Relaxed surfaces of ScCo6As4 (P-6m2)

Miller indices refer to the conventional cell with roughly a = 6.8 Å, c = 3.6 Å. A slab's termination, or an adsorbate's site, needn't be the most stable one. Unless it was free, the lattice is the bulk crystal's, which may come from another functional.

A (20-21) slab with H added as an adsorbate (As32Co48HSc8, net moment 1 μB), relaxed in RPBE with the first 46 atoms held:
89
Lattice="9.9618 0 0 -4.7025 12.8526 0 0 0 23.1039" pbc="T T F"
As 4.532 1.652 6.096
As 2.181 8.078 6.096
As 9.134 1.722 6.408
As 8.09 4.561 6.414
As 6.783 8.148 6.408
As 5.739 10.987 6.414
Co 6.818 1.086 6.748
Co 4.467 7.512 6.748
Co 5.91 3.565 6.751
Co 3.559 9.991 6.751
Sc 1.776 0.65 6.901
Sc -0.575 7.076 6.901
Co 3.191 3.289 7.069
Co 2.205 5.963 7.068
Co 0.84 9.715 7.069
Co -0.146 12.39 7.068
Co 0.313 3.752 7.175
Co -2.038 10.178 7.175
As 4.408 5.255 7.409
As 2.057 11.681 7.409
Co 6.668 6.076 7.454
Co 4.317 12.502 7.454
As 7.052 2.576 8.493
As 4.701 9.003 8.493
As 1.796 2.689 8.762
As 0.758 5.526 8.762
As -0.555 9.115 8.762
As -1.593 11.952 8.762
Co -0.557 1.994 8.895
Co -1.488 4.539 8.895
Co -2.908 8.42 8.895
Co -3.839 10.965 8.895
Sc 4.424 1.619 9.053
Sc 2.073 8.046 9.053
Co 7.155 0.418 9.28
Co 5.739 4.292 9.279
Co 4.804 6.845 9.28
Co 3.388 10.718 9.279
Co 3.004 4.739 9.372
Co 0.653 11.165 9.372
Co 1.693 0.616 9.75
Co -0.659 7.042 9.75
As 7.054 6.221 9.818
As 4.702 12.647 9.818
As -0.28 3.539 10.786
As -2.631 9.965 10.786
As 5.74 0.027 11.045
As 4.41 3.677 11.045
As 3.39 6.457 11.042
As 2.057 10.103 11.049
Co 2.076 2.997 11.219
Co 1.165 5.479 11.225
Co -0.279 9.416 11.229
Co -1.189 11.904 11.214
Sc 7.053 2.577 11.448
Sc 4.704 9.017 11.455
Co -0.217 1.365 11.601
Co -1.631 5.246 11.593
Co -2.558 7.787 11.589
Co -3.979 11.676 11.599
Co 5.658 5.708 11.678
Co 3.308 12.127 11.681
Co 4.344 1.589 12.031
As -0.253 7.192 12.045
Co 1.983 8.008 12.019
As 2.094 0.766 12.053
Co 6.124 0.062 13.348
Co 4.725 3.907 13.35
Co 3.779 6.487 13.341
As 2.373 4.527 13.448
Co 2.373 10.32 13.356
As 8.397 0.974 13.535
Sc -0.233 3.575 13.508
As 7.052 4.685 13.53
As 6.067 7.387 13.518
Sc -2.566 9.964 13.503
As 0.039 10.917 13.453
As 4.706 11.112 13.536
Co 0.729 0.279 13.829
Co 2.478 2.265 13.792
Co -1.628 6.691 13.81
Co -1.347 12.715 13.789
Co 0.983 6.31 13.857
Co 0.124 8.654 13.867
Co 6.79 2.492 14.047
Co 4.508 8.923 14.039
As 2.392 8.151 14.405
As 4.673 1.709 14.46
H -0.33 7.157 14.791

A (20-21) slab with O added as an adsorbate (As32Co48OSc8, net moment 1.9 μB), relaxed in RPBE with the first 46 atoms held:
89
Lattice="9.9618 0 0 -4.7025 12.8526 0 0 0 23.1039" pbc="T T F"
As 4.532 1.652 6.096
As 2.181 8.078 6.096
As 9.134 1.722 6.408
As 8.09 4.561 6.414
As 6.783 8.148 6.408
As 5.739 10.987 6.414
Co 6.818 1.086 6.748
Co 4.467 7.512 6.748
Co 5.91 3.565 6.751
Co 3.559 9.991 6.751
Sc 1.776 0.65 6.901
Sc -0.575 7.076 6.901
Co 3.191 3.289 7.069
Co 2.205 5.963 7.068
Co 0.84 9.715 7.069
Co -0.146 12.39 7.068
Co 0.313 3.752 7.175
Co -2.038 10.178 7.175
As 4.408 5.255 7.409
As 2.057 11.681 7.409
Co 6.668 6.076 7.454
Co 4.317 12.502 7.454
As 7.052 2.576 8.493
As 4.701 9.003 8.493
As 1.796 2.689 8.762
As 0.758 5.526 8.762
As -0.555 9.115 8.762
As -1.593 11.952 8.762
Co -0.557 1.994 8.895
Co -1.488 4.539 8.895
Co -2.908 8.42 8.895
Co -3.839 10.965 8.895
Sc 4.424 1.619 9.053
Sc 2.073 8.046 9.053
Co 7.155 0.418 9.28
Co 5.739 4.292 9.279
Co 4.804 6.845 9.28
Co 3.388 10.718 9.279
Co 3.004 4.739 9.372
Co 0.653 11.165 9.372
Co 1.693 0.616 9.75
Co -0.659 7.042 9.75
As 7.054 6.221 9.818
As 4.702 12.647 9.818
As -0.28 3.539 10.786
As -2.631 9.965 10.786
As 5.745 0.041 11.033
As 4.406 3.67 11.041
As 3.376 6.455 11.033
As 2.057 10.091 11.038
Co 2.075 2.987 11.221
Co 1.156 5.478 11.195
Co -0.279 9.414 11.225
Co -1.187 11.914 11.184
Sc 4.707 9.05 11.42
Sc 7.046 2.603 11.469
Co -0.228 1.362 11.599
Co -2.585 7.786 11.569
Co -3.986 11.681 11.586
Co -1.598 5.266 11.657
Co 5.654 5.674 11.655
Co 3.308 12.115 11.671
Co 4.336 1.581 12.021
Co 1.98 8.01 12.046
As 2.082 0.755 12.056
As -0.263 7.2 12.064
Co 6.13 0.075 13.328
Co 4.744 3.883 13.349
Co 3.713 6.433 13.316
Co 2.353 10.317 13.342
As 0.061 10.96 13.298
As 2.382 4.469 13.408
As 5.935 7.313 13.422
As 8.384 0.938 13.536
Sc -0.204 3.457 13.504
As 4.713 11.08 13.528
As 7.078 4.695 13.565
Sc -2.516 9.82 13.7
Co 0.707 0.272 13.826
Co 2.489 2.23 13.8
Co 1.01 6.257 13.761
Co -1.338 12.704 13.775
Co -1.723 6.84 13.891
Co 0.114 8.701 13.896
Co 4.422 8.88 13.963
Co 6.817 2.497 14.059
As 4.693 1.692 14.447
As 2.333 8.101 14.463
O -1.545 8.519 14.811
